Relaxed structures from a DFT study of the aqueous half-reaction [MoCl3(OH)(H2O)2] + e⁻ ⇌ [MoCl3(OH)(H2O)2]⁻

They can include metastable forms and fragments. Learned potentials proposed many of the starting structures.

A dissolved species (3 Cl, 5 H, 1 Mo and 3 O atoms, charge -1, quartet), relaxed in B3LYP-D4 in a continuum of water:
12
pbc="F F F"
Mo 0.081 0.277 -0.539
Cl -0.627 0.908 -2.793
Cl 0.364 -2.111 -1.092
Cl -0.328 2.507 0.445
O 0.573 -0.352 1.554
O 2.048 0.676 -0.853
O -2.072 -0.198 -0.007
H 2.487 -0.031 -1.349
H -2.247 -1.127 0.219
H 1.07 0.304 2.072
H -2.434 0.322 0.731
H 1.086 -1.176 1.612

A dissolved species (3 Cl, 5 H, 1 Mo and 3 O atoms, charge -1, quartet), relaxed in B3LYP-D4 in a continuum of water:
12
pbc="F F F"
Mo 0.028 -0.163 -0.633
Cl -0.019 -2.059 -2.179
Cl -2.413 -0.148 -0.278
Cl 2.497 -0.046 -0.509
O 0.061 1.511 0.857
O 0.185 -1.591 1.122
O -0.074 1.243 -2.095
H -0.485 -1.488 1.818
H 0.825 1.527 1.458
H -0.92 1.226 -2.565
H -0.726 1.562 1.425
H 1.042 -1.574 1.579

A dissolved species (3 Cl, 5 H, 1 Mo and 3 O atoms, charge -1, quartet), relaxed in B3LYP-D4 in a continuum of water:
12
pbc="F F F"
Mo 0.158 0.205 -0.68
Cl -0.627 0.786 -2.92
Cl 0.305 -2.231 -1.129
Cl -0.241 2.453 0.284
O 0.852 -0.33 1.368
O 2.093 0.585 -1.174
O -1.966 -0.235 -0.027
H 2.667 0.6 -0.393
H -2.134 -1.142 0.279
H 0.71 -1.255 1.631
H -2.309 0.348 0.671
H 0.493 0.215 2.09

A dissolved species (3 Cl, 5 H, 1 Mo and 3 O atoms, charge -1, quartet), relaxed in B3LYP-D4 in a continuum of water:
12
pbc="F F F"
Mo 0.555 -0.488 -0.151
Cl 0.963 -2.78 0.604
Cl -0.173 -1.132 -2.471
Cl 2.9 -0.078 -0.711
O 0.743 0.317 1.718
O 0.044 1.595 -0.771
O -1.6 -0.696 0.385
H -0.641 1.668 -1.457
H -2.224 -0.578 -0.351
H 1.58 0.099 2.155
H -0.247 2.169 -0.041
H -1.9 -0.095 1.089

A dissolved species (3 Cl, 5 H, 1 Mo and 3 O atoms, charge -1, quartet), relaxed in B3LYP-D4 in a continuum of water:
12
pbc="F F F"
Mo 0.241 0.226 0.462
Cl -1.938 0.751 1.503
Cl 2.159 -0.538 -0.89
Cl 1.243 2.395 0.978
O 0.926 -0.706 2.132
O -0.707 -1.716 -0.133
O -0.631 1.074 -1.448
H 1.882 -0.858 2.099
H -1.239 1.826 -1.346
H -1.658 -1.67 -0.332
H 0.016 1.352 -2.119
H -0.295 -2.137 -0.907

A dissolved species (3 Cl, 5 H, 1 Mo and 3 O atoms, charge -1, quartet), relaxed in B3LYP-D4 in a continuum of water:
12
pbc="F F F"
Mo 0.145 -0.331 -0.486
Cl 1.402 1.712 -1.11
Cl 1.798 -1.872 -1.406
Cl -1.18 -2.093 0.65
O 1.26 -0.185 1.479
O -1.376 1.08 0.328
O -0.96 -0.368 -2.189
H -1.863 0.772 1.111
H -0.549 -0.9 -2.886
H 1.606 0.696 1.7
H -1.05 1.97 0.546
H 0.768 -0.482 2.263

A dissolved species (3 Cl, 5 H, 1 Mo and 3 O atoms, charge -1, quartet), relaxed in B3LYP-D4 in a continuum of water:
12
pbc="F F F"
Mo -0.592 -0.225 -0.176
Cl 0.853 -2.126 -0.797
Cl -2.447 -1.64 0.556
Cl -1.614 1.895 0.589
O 1.147 1.064 -0.757
O 0.325 -0.349 1.897
O -1.292 -0.005 -2.068
H 1.257 1.871 -0.225
H -1.269 -0.836 -2.565
H 0.421 0.501 2.358
H 1.199 -0.771 1.942
H 2.012 0.621 -0.753

A dissolved species (3 Cl, 5 H, 1 Mo and 3 O atoms, charge -1, quartet), relaxed in B3LYP-D4 in a continuum of water:
12
pbc="F F F"
Mo -0.679 0.056 -0.046
Cl -0.995 2.043 -1.554
Cl -2.571 0.561 1.423
Cl -1.928 -1.496 -1.464
O 0.608 1.366 1.223
O 0.019 -1.457 1.14
O 1.167 -0.289 -1.243
H 1.131 -0.003 -2.172
H -0.573 -2.223 1.17
H 1.383 1.742 0.772
H 0.961 0.911 2.007
H 1.476 -1.211 -1.257

A dissolved species with 12 outer waters (3 Cl, 29 H, 1 Mo and 15 O atoms, charge -1, quartet), relaxed in B3LYP-D4 in a continuum of water:
48
pbc="F F F"
Mo 0.626 -1.509 0.951
Cl 0.759 -3.764 -0.051
Cl -1.877 -1.65 1.056
Cl 3.1 -1.272 0.969
O 0.589 0.438 1.895
O 0.623 -2.341 3.001
O 0.503 -0.591 -0.883
H 0.169 -1.757 3.665
H 1.062 1.214 1.479
H 0.112 -1.165 -1.56
H -0.285 0.753 2.239
H 1.513 -2.566 3.374
O -2.025 0.542 -3.514
H -1.175 0.2 -3.902
H -2.521 0.939 -4.245
O -1.91 1.003 2.787
H -2.227 0.222 2.29
H -2.078 1.768 2.175
O 2.202 0.604 -2.553
H 1.984 1.548 -2.419
H 1.668 0.147 -1.844
O -2.225 2.907 0.876
H -1.799 2.419 0.124
H -1.67 3.69 1.014
O -1.027 1.56 -1.15
H -0.477 0.74 -0.966
H -1.5 1.342 -1.984
O -2.774 -1.723 -2.069
H -2.609 -0.872 -2.534
H -2.522 -1.567 -1.137
O 1.128 3.086 -1.63
H 0.249 2.628 -1.528
H 0.935 3.987 -1.928
O 3.194 -2.903 3.672
H 3.541 -2.393 4.42
H 3.454 -2.392 2.876
O -0.707 -0.732 4.746
H -0.103 -0.294 5.367
H -1.093 -0.005 4.217
O -0.435 -2.902 -2.956
H -1.319 -2.58 -2.652
H -0.02 -3.27 -2.151
O 0.331 -0.558 -4.311
H 0.184 -1.418 -3.856
H 1.025 -0.108 -3.774
O 1.942 2.509 0.913
H 1.675 2.807 0.008
H 1.81 3.281 1.484

A dissolved species with 12 outer waters (3 Cl, 29 H, 1 Mo and 15 O atoms, charge -1, quartet), relaxed in B3LYP-D4 in a continuum of water:
48
pbc="F F F"
Mo 0.012 -0.44 -0.581
Cl 0.344 -2.736 -1.473
Cl -2.414 -0.847 -0.249
Cl 2.418 0.151 -0.901
O -0.359 1.512 0.333
O 0.511 -1.037 1.47
O -0.359 0.299 -2.466
H -0.168 -1 2.191
H 0.462 1.979 0.644
H -1.29 0.538 -2.616
H -0.979 1.493 1.127
H 1.099 -1.807 1.677
O -2.471 -3.105 2.079
H -1.677 -3.641 1.824
H -2.613 -2.529 1.302
O -1.25 3.496 -1.431
H -0.591 3.316 -2.143
H -1.025 2.812 -0.762
O 0.692 2.616 -3.207
H 0.383 1.705 -2.925
H 1.551 2.735 -2.774
O -1.386 -1.023 3.395
H -1.107 -1.216 4.303
H -1.844 -1.84 3.056
O -0.241 -4.47 1.202
H 0.561 -4.137 1.658
H -0.172 -4.051 0.32
O 1.983 2.704 0.938
H 2.285 2.623 1.857
H 2.481 2.026 0.438
O 0.695 -0.821 -4.663
H 0.891 -0.055 -5.223
H 0.293 -0.429 -3.839
O 2.091 -3.158 2.032
H 2.66 -3.115 2.815
H 2.691 -3.135 1.243
O 0.772 5.087 -0.101
H 0.014 4.674 -0.562
H 1.264 4.323 0.258
O -1.927 1.494 2.453
H -2.855 1.548 2.179
H -1.826 0.593 2.843
O -3.154 1.576 -2.371
H -2.581 2.312 -2.064
H -3.156 0.946 -1.628
O 3.355 -2.921 -0.373
H 3.425 -1.95 -0.443
H 2.513 -3.096 -0.841
